Relaxed structures from a DFT study of B at the Σ7 (321)[-111] symmetric tilt grain boundary in bcc Mo

They can include metastable forms and reference structures, such as a clean host or a free molecule. Learned potentials proposed many of the starting structures, and made any amorphous part.

A periodic cell (BMo150), relaxed in r2SCAN with the first 20 atoms held:
151
Lattice="7.2764 6.8065 0 -6.3669 6.8065 0 0 0 25.7458" pbc="T T T"
Mo -0.894 1.156 0.536
Mo -4.533 7.961 0.536
Mo -1.804 7.962 0.536
Mo 0.925 7.962 0.536
Mo 3.654 7.962 0.536
Mo -1.869 3.673 0.943
Mo 0.859 3.672 0.943
Mo 3.588 3.673 0.943
Mo -0.05 10.479 0.943
Mo 2.678 10.479 0.943
Mo 0.036 1.312 23.963
Mo -3.602 8.119 23.963
Mo -0.873 8.119 23.963
Mo 1.855 8.119 23.963
Mo 4.584 8.119 23.963
Mo -2.767 5.698 24.999
Mo -0.039 5.698 24.999
Mo 2.69 5.698 24.999
Mo 5.419 5.698 24.999
Mo 1.78 12.504 24.999
Mo -5.475 6.015 2.043
Mo -2.745 6.015 2.041
Mo -0.013 6.016 2.04
Mo 2.715 6.019 2.04
Mo 5.443 6.018 2.041
Mo -0.026 1.716 2.889
Mo -3.655 8.52 2.883
Mo -0.919 8.523 2.881
Mo 1.802 8.526 2.892
Mo 4.527 8.524 2.893
Mo -3.647 4.105 3.637
Mo -0.923 4.106 3.628
Mo 1.814 4.108 3.625
Mo -1.822 10.914 3.624
Mo 0.901 10.913 3.635
Mo -4.575 6.545 4.529
Mo -1.842 6.545 4.528
Mo 0.88 6.555 4.528
Mo 3.615 6.562 4.532
Mo 6.335 6.553 4.537
Mo 0.876 2.187 5.331
Mo -2.726 8.992 5.327
Mo -1.849 2.198 5.38
Mo -0.02 9 5.365
Mo 2.704 9.001 5.378
Mo -2.746 4.61 6.196
Mo -0.013 4.615 6.178
Mo 2.728 4.646 6.156
Mo -0.919 11.433 6.183
Mo 1.797 11.423 6.192
Mo -3.653 7.038 7.027
Mo -0.93 7.064 7.04
Mo 1.798 7.076 7.042
Mo -0.022 0.269 7.053
Mo 4.529 7.083 7.065
Mo 1.919 2.667 7.72
Mo -0.924 2.708 7.942
Mo -1.816 9.508 7.902
Mo 0.883 9.5 7.921
Mo 3.601 9.501 7.942
Mo -4.585 5.1 8.69
Mo -1.867 5.107 8.692
Mo 0.877 5.093 8.682
Mo 3.623 5.113 8.676
Mo -0.022 11.928 8.697
B 0.737 3.016 9.434
Mo -2.777 7.609 9.534
Mo 0.871 0.826 9.582
Mo -0.029 7.612 9.551
Mo 2.697 7.579 9.57
Mo 5.424 7.612 9.623
Mo 2.678 3.146 10.527
Mo -0.92 9.947 10.552
Mo 1.785 9.957 10.572
Mo -2.802 3.166 10.656
Mo -1.033 5.696 11.045
Mo 4.455 5.538 11.065
Mo -3.751 5.616 11.057
Mo 1.738 5.58 11.074
Mo 0.822 12.361 11.079
Mo -0.226 3.287 11.25
Mo 6.288 7.831 12.233
Mo -4.55 7.921 12.189
Mo 0.893 7.929 12.15
Mo 3.583 7.911 12.168
Mo -1.843 7.974 12.151
Mo -2.75 5.541 13.365
Mo -0.039 5.531 13.371
Mo 2.677 5.567 13.393
Mo 5.409 5.569 13.399
Mo 1.789 12.367 13.391
Mo -1.822 3.069 13.928
Mo 0.922 3.07 13.94
Mo -2.715 9.89 13.892
Mo 0.016 9.893 13.878
Mo 2.749 9.889 13.873
Mo -4.538 7.522 14.941
Mo -1.819 7.532 14.915
Mo 0.906 7.546 14.919
Mo 3.638 7.532 14.934
Mo 6.376 7.531 14.962
Mo -3.638 5.063 15.771
Mo -0.912 5.064 15.774
Mo 1.814 5.068 15.782
Mo 4.543 5.061 15.781
Mo 0.907 11.867 15.778
Mo 2.732 2.668 16.542
Mo -0.916 9.477 16.529
Mo 1.812 9.475 16.527
Mo 4.538 9.476 16.536
Mo 0 2.67 16.552
Mo -5.439 7.045 17.43
Mo -2.711 7.046 17.421
Mo 2.738 7.048 17.422
Mo 5.469 7.048 17.431
Mo 0.012 7.051 17.417
Mo -1.809 4.613 18.261
Mo 0.921 4.614 18.26
Mo 3.65 4.612 18.261
Mo 0.013 11.417 18.258
Mo 2.741 11.419 18.259
Mo -0.905 2.199 19.079
Mo 1.826 2.197 19.081
Mo -1.814 9.003 19.077
Mo 0.912 9.004 19.074
Mo 3.639 9.004 19.077
Mo -3.629 6.566 19.934
Mo -0.902 6.567 19.931
Mo 1.825 6.568 19.933
Mo 4.554 6.566 19.934
Mo 0.918 13.373 19.935
Mo -2.719 4.147 20.802
Mo 0.01 4.147 20.804
Mo 2.738 4.147 20.803
Mo -0.899 10.953 20.803
Mo 1.828 10.953 20.803
Mo 0.914 1.739 21.579
Mo -2.724 8.546 21.578
Mo 0.004 8.546 21.578
Mo 2.731 8.546 21.577
Mo 5.46 8.547 21.579
Mo -4.55 6.085 22.445
Mo -1.822 6.085 22.445
Mo 0.906 6.086 22.444
Mo 3.636 6.085 22.443
Mo 6.365 6.085 22.445
Mo -0.916 3.717 23.415
Mo 1.813 3.717 23.417
Mo -1.826 10.524 23.416
Mo 0.902 10.524 23.415
Mo 3.631 10.523 23.415

A periodic cell (BMo149), relaxed in r2SCAN with the first 20 atoms held:
150
Lattice="7.2764 6.8065 0 -6.3669 6.8065 0 0 0 25.7458" pbc="T T T"
Mo -0.894 1.156 0.536
Mo -4.533 7.961 0.536
Mo -1.804 7.962 0.536
Mo 0.925 7.962 0.536
Mo 3.654 7.962 0.536
Mo -1.869 3.673 0.943
Mo 0.859 3.672 0.943
Mo 3.588 3.673 0.943
Mo -0.05 10.479 0.943
Mo 2.678 10.479 0.943
Mo 0.036 1.312 23.963
Mo -3.602 8.119 23.963
Mo -0.873 8.119 23.963
Mo 1.855 8.119 23.963
Mo 4.584 8.119 23.963
Mo -2.767 5.698 24.999
Mo -0.039 5.698 24.999
Mo 2.69 5.698 24.999
Mo 5.419 5.698 24.999
Mo 1.78 12.504 24.999
Mo -5.474 5.991 2.053
Mo -2.744 5.99 2.05
Mo -0.015 5.991 2.054
Mo 2.711 5.991 2.054
Mo 5.44 5.99 2.054
Mo -0.019 1.673 2.909
Mo -3.657 8.48 2.91
Mo -0.928 8.478 2.91
Mo 1.802 8.479 2.91
Mo 4.529 8.479 2.91
Mo -3.647 4.058 3.651
Mo -0.917 4.057 3.651
Mo 1.813 4.057 3.653
Mo -1.827 10.864 3.652
Mo 0.9 10.863 3.653
Mo -4.576 6.487 4.554
Mo -1.846 6.488 4.556
Mo 0.881 6.486 4.559
Mo 3.61 6.487 4.56
Mo 6.337 6.487 4.557
Mo -1.847 2.119 5.394
Mo 0.882 2.119 5.394
Mo -2.755 8.924 5.396
Mo -0.025 8.924 5.394
Mo 2.701 8.923 5.396
Mo -2.746 4.533 6.216
Mo -0.014 4.537 6.221
Mo 2.713 4.534 6.222
Mo -0.932 11.34 6.222
Mo 1.797 11.339 6.213
Mo -0.025 0.168 7.074
Mo -3.661 6.971 7.07
Mo -0.925 6.969 7.078
Mo 1.804 6.967 7.086
Mo 4.527 6.971 7.079
Mo -0.93 2.595 7.946
Mo 1.795 2.596 7.945
Mo -1.837 9.391 7.948
Mo 0.89 9.392 7.946
Mo 3.613 9.397 7.944
Mo -4.574 5.002 8.735
Mo -1.827 5.004 8.736
Mo -0.031 11.807 8.749
Mo 0.907 4.997 8.758
Mo 3.609 5.001 8.765
Mo 0.014 7.44 9.607
Mo 2.72 7.446 9.611
Mo -5.472 7.463 9.584
Mo -2.737 7.458 9.577
Mo 5.443 7.471 9.599
Mo -2.737 3.057 10.537
Mo -0.915 9.829 10.543
Mo 2.708 3.04 10.56
Mo -0.012 3.063 10.565
Mo 1.811 9.847 10.554
Mo -3.694 5.449 11.126
Mo -0.947 5.462 11.12
Mo 0.826 12.239 11.149
Mo 4.467 5.423 11.17
Mo 1.848 5.434 11.331
Mo -0.905 1.091 12.114
Mo -4.537 7.877 12.095
Mo -1.799 7.907 12.142
Mo 0.94 7.899 12.146
Mo 3.639 7.868 12.162
Mo -2.741 5.701 13.42
Mo 0.087 5.661 13.412
Mo 5.288 5.756 13.449
B 2.484 6.213 13.446
Mo 1.767 12.526 13.429
Mo -2.689 10.078 13.575
Mo -1.769 3.195 13.762
Mo 0.964 3.178 13.751
Mo 0.042 10.011 13.763
Mo 2.768 10.024 13.777
Mo -4.51 7.69 14.883
Mo -1.787 7.665 14.88
Mo 0.958 7.661 14.88
Mo 3.647 7.663 14.869
Mo 6.394 7.683 14.908
Mo 1.894 5.175 15.619
Mo -3.616 5.163 15.748
Mo -0.874 5.158 15.749
Mo 4.548 5.166 15.747
Mo 0.912 11.977 15.744
Mo 2.747 2.793 16.445
Mo 0.026 2.791 16.476
Mo -0.891 9.575 16.461
Mo 1.843 9.584 16.482
Mo 4.566 9.592 16.495
Mo -2.692 7.146 17.379
Mo 0.049 7.135 17.365
Mo 2.763 7.136 17.379
Mo -5.416 7.15 17.386
Mo 5.492 7.158 17.389
Mo -1.781 4.702 18.218
Mo 0.952 4.695 18.21
Mo 3.661 4.698 18.206
Mo 0.023 11.506 18.21
Mo 2.754 11.503 18.22
Mo -0.887 2.278 19.041
Mo 1.843 2.277 19.039
Mo -1.796 9.078 19.029
Mo 0.928 9.077 19.036
Mo 3.657 9.082 19.044
Mo -3.615 6.636 19.902
Mo -0.884 6.63 19.897
Mo 1.844 6.632 19.896
Mo 4.57 6.633 19.901
Mo 0.932 13.442 19.904
Mo -2.706 4.199 20.771
Mo 0.023 4.199 20.772
Mo 2.753 4.197 20.765
Mo -0.889 11.003 20.766
Mo 1.839 11.005 20.772
Mo 0.921 1.786 21.561
Mo -2.716 8.589 21.556
Mo 0.011 8.59 21.557
Mo 2.738 8.59 21.559
Mo 5.469 8.59 21.561
Mo -4.541 6.116 22.424
Mo -1.812 6.116 22.422
Mo 0.915 6.114 22.42
Mo 3.643 6.115 22.42
Mo 6.372 6.117 22.422
Mo -0.914 3.734 23.392
Mo 1.815 3.734 23.39
Mo -1.825 10.541 23.391
Mo 0.903 10.541 23.391
Mo 3.632 10.54 23.391

A periodic cell (Mo150), relaxed in r2SCAN with the first 20 atoms held:
150
Lattice="7.2764 6.8065 0 -6.3669 6.8065 0 0 0 25.7458" pbc="T T T"
Mo -0.894 1.156 0.536
Mo -4.533 7.961 0.536
Mo -1.804 7.962 0.536
Mo 0.925 7.962 0.536
Mo 3.654 7.962 0.536
Mo -1.869 3.673 0.943
Mo 0.859 3.672 0.943
Mo 3.588 3.673 0.943
Mo -0.05 10.479 0.943
Mo 2.678 10.479 0.943
Mo 0.036 1.312 23.963
Mo -3.602 8.119 23.963
Mo -0.873 8.119 23.963
Mo 1.855 8.119 23.963
Mo 4.584 8.119 23.963
Mo -2.767 5.698 24.999
Mo -0.039 5.698 24.999
Mo 2.69 5.698 24.999
Mo 5.419 5.698 24.999
Mo 1.78 12.504 24.999
Mo -5.473 6.001 2.044
Mo -2.744 6.001 2.044
Mo -0.016 6.001 2.044
Mo 2.713 6.001 2.044
Mo 5.442 6.001 2.044
Mo -0.02 1.691 2.897
Mo -3.658 8.497 2.897
Mo -0.929 8.497 2.897
Mo 1.8 8.497 2.897
Mo 4.528 8.497 2.897
Mo -3.647 4.077 3.636
Mo -0.919 4.077 3.636
Mo 1.81 4.077 3.636
Mo -1.828 10.884 3.636
Mo 0.9 10.884 3.636
Mo -4.576 6.513 4.538
Mo -1.848 6.513 4.538
Mo 0.881 6.513 4.538
Mo 3.61 6.513 4.538
Mo 6.338 6.513 4.538
Mo -1.846 2.149 5.373
Mo 0.883 2.149 5.373
Mo -2.755 8.956 5.373
Mo -0.027 8.956 5.373
Mo 2.702 8.956 5.373
Mo -2.746 4.568 6.191
Mo -0.017 4.568 6.191
Mo 2.712 4.568 6.191
Mo -0.927 11.375 6.191
Mo 1.802 11.375 6.191
Mo -0.021 0.205 7.049
Mo -3.659 7.012 7.049
Mo -0.93 7.012 7.049
Mo 1.798 7.012 7.049
Mo 4.527 7.012 7.049
Mo -0.932 2.632 7.918
Mo 1.797 2.632 7.918
Mo -1.841 9.439 7.918
Mo 0.887 9.439 7.918
Mo 3.616 9.439 7.918
Mo -4.563 5.043 8.698
Mo -1.834 5.043 8.698
Mo 0.895 5.043 8.698
Mo 3.623 5.044 8.698
Mo -0.015 11.85 8.699
Mo -5.467 7.511 9.562
Mo -2.738 7.512 9.562
Mo -0.009 7.512 9.562
Mo 2.719 7.512 9.562
Mo 5.448 7.511 9.562
Mo -2.733 3.082 10.531
Mo -0.004 3.083 10.53
Mo 2.725 3.083 10.53
Mo -0.914 9.889 10.531
Mo 1.815 9.889 10.531
Mo -3.683 5.494 11.09
Mo -0.955 5.494 11.09
Mo 1.774 5.494 11.09
Mo 4.503 5.494 11.09
Mo 0.865 12.301 11.09
Mo -0.882 1.112 12.122
Mo -4.52 7.919 12.122
Mo -1.791 7.918 12.122
Mo 0.937 7.918 12.122
Mo 3.666 7.918 12.122
Mo -2.753 5.659 13.409
Mo -0.024 5.659 13.409
Mo 2.705 5.66 13.409
Mo 5.434 5.66 13.409
Mo 1.795 12.466 13.409
Mo -1.776 3.14 13.811
Mo 0.953 3.141 13.811
Mo -2.685 9.947 13.811
Mo 0.043 9.947 13.81
Mo 2.772 9.947 13.811
Mo -4.538 7.617 14.916
Mo -1.809 7.617 14.916
Mo 0.919 7.618 14.916
Mo 3.648 7.617 14.916
Mo 6.377 7.617 14.916
Mo -3.627 5.118 15.768
Mo -0.898 5.118 15.768
Mo 1.831 5.118 15.768
Mo 4.559 5.118 15.768
Mo 0.921 11.925 15.768
Mo 0.002 2.733 16.509
Mo 2.73 2.733 16.509
Mo -0.908 9.539 16.508
Mo 1.821 9.539 16.508
Mo 4.549 9.539 16.509
Mo -5.436 7.102 17.41
Mo -2.708 7.102 17.41
Mo 0.021 7.102 17.41
Mo 2.749 7.102 17.41
Mo 5.478 7.101 17.41
Mo -1.801 4.66 18.246
Mo 0.928 4.66 18.246
Mo 3.656 4.66 18.246
Mo 0.018 11.466 18.246
Mo 2.747 11.466 18.246
Mo -0.901 2.24 19.063
Mo 1.828 2.24 19.063
Mo -1.81 9.046 19.063
Mo 0.918 9.046 19.063
Mo 3.647 9.046 19.063
Mo -3.626 6.604 19.923
Mo -0.897 6.604 19.923
Mo 1.832 6.604 19.923
Mo 4.56 6.604 19.923
Mo 0.922 13.41 19.923
Mo -2.715 4.175 20.791
Mo 0.014 4.175 20.791
Mo 2.743 4.175 20.791
Mo -0.895 10.981 20.791
Mo 1.833 10.981 20.791
Mo 0.915 1.764 21.573
Mo -2.723 8.571 21.573
Mo 0.006 8.571 21.573
Mo 2.734 8.571 21.573
Mo 5.463 8.571 21.573
Mo -4.547 6.101 22.436
Mo -1.818 6.101 22.436
Mo 0.91 6.101 22.436
Mo 3.639 6.101 22.436
Mo 6.368 6.101 22.436
Mo -0.917 3.725 23.406
Mo 1.812 3.725 23.406
Mo -1.827 10.532 23.406
Mo 0.902 10.532 23.406
Mo 3.631 10.532 23.406

A slab (BMo150), relaxed in r2SCAN with the first 20 atoms held:
151
Lattice="7.2764 6.8065 0 -6.3669 6.8065 0 0 0 37.22" pbc="T T F"
Mo 0.014 1.483 17.141
Mo -3.624 8.29 17.141
Mo -0.895 8.29 17.141
Mo 1.833 8.29 17.141
Mo 4.562 8.29 17.141
Mo -2.746 5.765 18.059
Mo -0.018 5.765 18.059
Mo 2.711 5.765 18.059
Mo 5.44 5.765 18.059
Mo 1.801 12.571 18.059
Mo -0.871 1.008 19.441
Mo -4.51 7.814 19.441
Mo -1.781 7.814 19.441
Mo 0.948 7.814 19.441
Mo 3.676 7.814 19.441
Mo -1.858 3.556 19.504
Mo 0.871 3.555 19.504
Mo 3.599 3.556 19.504
Mo -0.039 10.362 19.504
Mo 2.69 10.362 19.504
Mo -2.735 5.775 6.503
Mo -0.006 5.775 6.503
Mo 2.722 5.775 6.503
Mo 5.451 5.775 6.503
Mo 1.813 12.581 6.503
Mo -1.853 3.375 7.245
Mo 0.876 3.376 7.245
Mo 3.604 3.375 7.245
Mo -0.034 10.182 7.245
Mo 2.695 10.182 7.245
Mo -4.537 7.758 7.955
Mo -1.808 7.758 7.955
Mo 0.92 7.758 7.955
Mo 3.649 7.758 7.955
Mo 6.377 7.758 7.955
Mo -3.601 5.329 8.82
Mo -0.872 5.329 8.82
Mo 1.856 5.329 8.82
Mo 4.585 5.329 8.82
Mo 0.947 12.135 8.82
Mo -2.687 2.898 9.653
Mo 0.041 2.898 9.653
Mo 2.77 2.898 9.653
Mo -0.868 9.704 9.653
Mo 1.86 9.704 9.653
Mo -5.424 7.271 10.501
Mo -2.695 7.271 10.501
Mo 0.034 7.271 10.501
Mo 2.762 7.271 10.501
Mo 5.491 7.271 10.501
Mo -1.807 4.832 11.369
Mo 0.922 4.832 11.369
Mo 3.65 4.832 11.369
Mo 0.012 11.639 11.369
Mo 2.741 11.639 11.369
Mo -0.899 2.402 12.2
Mo 1.83 2.402 12.2
Mo -1.808 9.209 12.2
Mo 0.92 9.209 12.2
Mo 3.649 9.209 12.2
Mo -3.63 6.78 13.039
Mo -0.902 6.78 13.039
Mo 1.827 6.78 13.039
Mo 4.556 6.78 13.039
Mo 0.918 13.587 13.039
Mo -2.714 4.348 13.892
Mo 0.015 4.348 13.892
Mo 2.743 4.348 13.892
Mo -0.895 11.154 13.892
Mo 1.834 11.154 13.892
Mo 0.92 1.928 14.705
Mo -2.718 8.735 14.705
Mo 0.011 8.734 14.705
Mo 2.739 8.734 14.705
Mo 5.468 8.734 14.705
Mo -4.546 6.285 15.543
Mo -1.817 6.285 15.543
Mo 0.911 6.285 15.543
Mo 3.64 6.285 15.542
Mo 6.369 6.285 15.542
Mo -0.895 3.864 16.474
Mo 1.834 3.864 16.474
Mo -1.804 10.671 16.473
Mo 0.925 10.671 16.473
Mo 3.653 10.671 16.474
Mo -2.754 5.812 20.868
Mo -0.024 5.812 20.869
Mo 2.704 5.809 20.865
Mo 5.431 5.81 20.866
Mo 1.794 12.618 20.866
Mo 4.546 8.339 21.75
Mo 0.003 1.533 21.752
Mo -3.635 8.34 21.751
Mo -0.908 8.34 21.752
Mo 1.819 8.339 21.75
Mo -3.633 3.908 22.439
Mo -0.905 3.908 22.441
Mo 1.825 3.908 22.441
Mo -1.814 10.715 22.439
Mo 0.912 10.715 22.436
Mo -4.567 6.335 23.368
Mo -1.839 6.335 23.365
Mo 0.888 6.332 23.363
Mo 3.62 6.333 23.366
Mo 6.347 6.336 23.365
Mo -1.832 1.975 24.185
Mo 0.899 1.972 24.188
Mo -2.744 8.778 24.194
Mo -0.018 8.777 24.193
Mo 2.708 8.782 24.19
Mo -2.74 4.39 25.002
Mo -0.008 4.387 25.009
Mo 2.72 4.387 25.011
Mo -0.917 11.195 25.011
Mo 1.804 11.203 25.002
Mo -0.012 0.021 25.859
Mo -3.649 6.822 25.865
Mo -0.925 6.818 25.868
Mo 1.807 6.813 25.862
Mo 4.535 6.823 25.857
Mo -0.895 2.452 26.708
Mo 1.834 2.457 26.732
Mo -1.815 9.266 26.732
Mo 0.908 9.261 26.727
Mo 3.627 9.258 26.686
Mo -4.539 4.895 27.556
Mo -1.793 4.878 27.565
Mo 0.928 4.888 27.574
Mo 3.668 4.894 27.575
Mo 0.012 11.695 27.569
Mo -5.431 7.298 28.418
Mo -2.702 7.293 28.438
Mo 0.013 7.325 28.4
Mo 2.726 7.308 28.396
Mo 5.478 7.331 28.399
Mo 4.483 9.727 29.148
Mo 0.06 2.938 29.293
Mo 2.749 2.953 29.277
Mo -0.942 9.743 29.285
Mo 1.753 9.755 29.259
Mo -3.69 5.329 30.031
Mo 1.788 5.391 29.973
Mo 4.511 5.417 29.997
Mo 0.869 12.152 29.972
Mo -0.972 5.29 30.051
Mo -4.574 7.728 30.729
Mo -1.857 7.736 30.739
Mo 0.875 7.752 30.709
Mo 3.637 7.855 30.729
Mo -0.967 1.085 30.771
B -1.581 3.268 30.893

A slab (BMo149), relaxed in r2SCAN with the first 20 atoms held:
150
Lattice="7.2764 6.8065 0 -6.3669 6.8065 0 0 0 37.22" pbc="T T F"
Mo 0.014 1.483 17.141
Mo -3.624 8.29 17.141
Mo -0.895 8.29 17.141
Mo 1.833 8.29 17.141
Mo 4.562 8.29 17.141
Mo -2.746 5.765 18.059
Mo -0.018 5.765 18.059
Mo 2.711 5.765 18.059
Mo 5.44 5.765 18.059
Mo 1.801 12.571 18.059
Mo -0.871 1.008 19.441
Mo -4.51 7.814 19.441
Mo -1.781 7.814 19.441
Mo 0.948 7.814 19.441
Mo 3.676 7.814 19.441
Mo -1.858 3.556 19.504
Mo 0.871 3.555 19.504
Mo 3.599 3.556 19.504
Mo -0.039 10.362 19.504
Mo 2.69 10.362 19.504
Mo -2.733 5.774 6.503
Mo -0.004 5.774 6.503
Mo 2.724 5.774 6.503
Mo 5.453 5.774 6.503
Mo 1.815 12.581 6.503
Mo -1.851 3.375 7.245
Mo 0.877 3.375 7.245
Mo 3.606 3.375 7.245
Mo -0.032 10.181 7.245
Mo 2.696 10.181 7.245
Mo -4.536 7.757 7.955
Mo -1.807 7.757 7.955
Mo 0.921 7.757 7.955
Mo 3.65 7.757 7.955
Mo 6.379 7.757 7.955
Mo -3.6 5.328 8.82
Mo -0.871 5.328 8.82
Mo 1.858 5.328 8.82
Mo 4.586 5.328 8.82
Mo 0.948 12.135 8.82
Mo -2.687 2.897 9.653
Mo 0.042 2.897 9.653
Mo 2.771 2.897 9.653
Mo -0.867 9.704 9.653
Mo 1.861 9.704 9.653
Mo -5.423 7.27 10.501
Mo -2.694 7.27 10.501
Mo 0.034 7.271 10.501
Mo 2.763 7.27 10.501
Mo 5.492 7.271 10.501
Mo -1.806 4.832 11.369
Mo 0.922 4.832 11.369
Mo 3.651 4.832 11.369
Mo 0.013 11.638 11.369
Mo 2.741 11.638 11.369
Mo -0.898 2.402 12.2
Mo 1.831 2.402 12.2
Mo -1.808 9.209 12.2
Mo 0.921 9.209 12.2
Mo 3.65 9.209 12.2
Mo -3.63 6.78 13.039
Mo -0.901 6.78 13.039
Mo 1.828 6.78 13.039
Mo 4.556 6.78 13.039
Mo 0.918 13.586 13.039
Mo -2.714 4.348 13.892
Mo 0.015 4.347 13.892
Mo 2.744 4.347 13.892
Mo -0.894 11.154 13.892
Mo 1.834 11.154 13.891
Mo 0.92 1.927 14.705
Mo -2.718 8.734 14.705
Mo 0.011 8.734 14.705
Mo 2.739 8.734 14.705
Mo 5.468 8.734 14.705
Mo -4.546 6.285 15.543
Mo -1.817 6.285 15.543
Mo 0.912 6.285 15.542
Mo 3.641 6.285 15.543
Mo 6.369 6.285 15.543
Mo -0.894 3.864 16.473
Mo 1.834 3.864 16.474
Mo -1.805 10.67 16.473
Mo 0.924 10.671 16.473
Mo 3.653 10.67 16.473
Mo -2.747 5.809 20.864
Mo -0.023 5.809 20.867
Mo 2.708 5.81 20.866
Mo 5.436 5.811 20.866
Mo 1.798 12.619 20.87
Mo 0.004 1.533 21.752
Mo -3.634 8.339 21.751
Mo -0.907 8.336 21.752
Mo 1.823 8.338 21.752
Mo 4.553 8.338 21.751
Mo -3.63 3.906 22.437
Mo -0.901 3.906 22.442
Mo 1.828 3.906 22.441
Mo -1.811 10.712 22.441
Mo 0.917 10.711 22.44
Mo -4.564 6.331 23.358
Mo -1.839 6.332 23.369
Mo 0.896 6.332 23.365
Mo 3.624 6.331 23.363
Mo 6.351 6.332 23.364
Mo -1.833 1.972 24.189
Mo 0.9 1.967 24.194
Mo -2.744 8.776 24.195
Mo -0.013 8.776 24.189
Mo 2.718 8.775 24.188
Mo -2.741 4.388 25.008
Mo -0.008 4.385 25.005
Mo 2.724 4.385 25.006
Mo -0.918 11.19 25.007
Mo 1.813 11.194 25.007
Mo -0.922 6.816 25.85
Mo -0.006 0.012 25.854
Mo -3.645 6.817 25.869
Mo 1.817 6.816 25.855
Mo 4.543 6.816 25.858
Mo -0.901 2.459 26.725
Mo 1.83 2.458 26.729
Mo -1.803 9.255 26.724
Mo 0.924 9.271 26.714
Mo 3.655 9.263 26.723
Mo -4.528 4.88 27.581
Mo -1.793 4.886 27.574
Mo 0.931 4.867 27.566
Mo 3.665 4.874 27.572
Mo 0.017 11.681 27.563
Mo 0.026 7.304 28.342
Mo -5.461 7.313 28.396
Mo -2.72 7.325 28.413
Mo 2.757 7.321 28.403
Mo 5.476 7.316 28.399
Mo 2.729 2.905 29.249
Mo -2.737 2.931 29.286
Mo -0.01 2.943 29.271
Mo -0.916 9.702 29.281
Mo 1.804 9.74 29.265
Mo -3.696 5.375 29.951
Mo -0.968 5.421 29.974
Mo 1.755 5.372 29.953
Mo 4.482 5.371 29.977
Mo 0.839 12.153 29.977
B -1.384 7.669 30.215
Mo 0.822 7.746 30.674
Mo 6.367 7.749 30.715
Mo -4.648 7.752 30.686
Mo 3.624 7.753 30.721
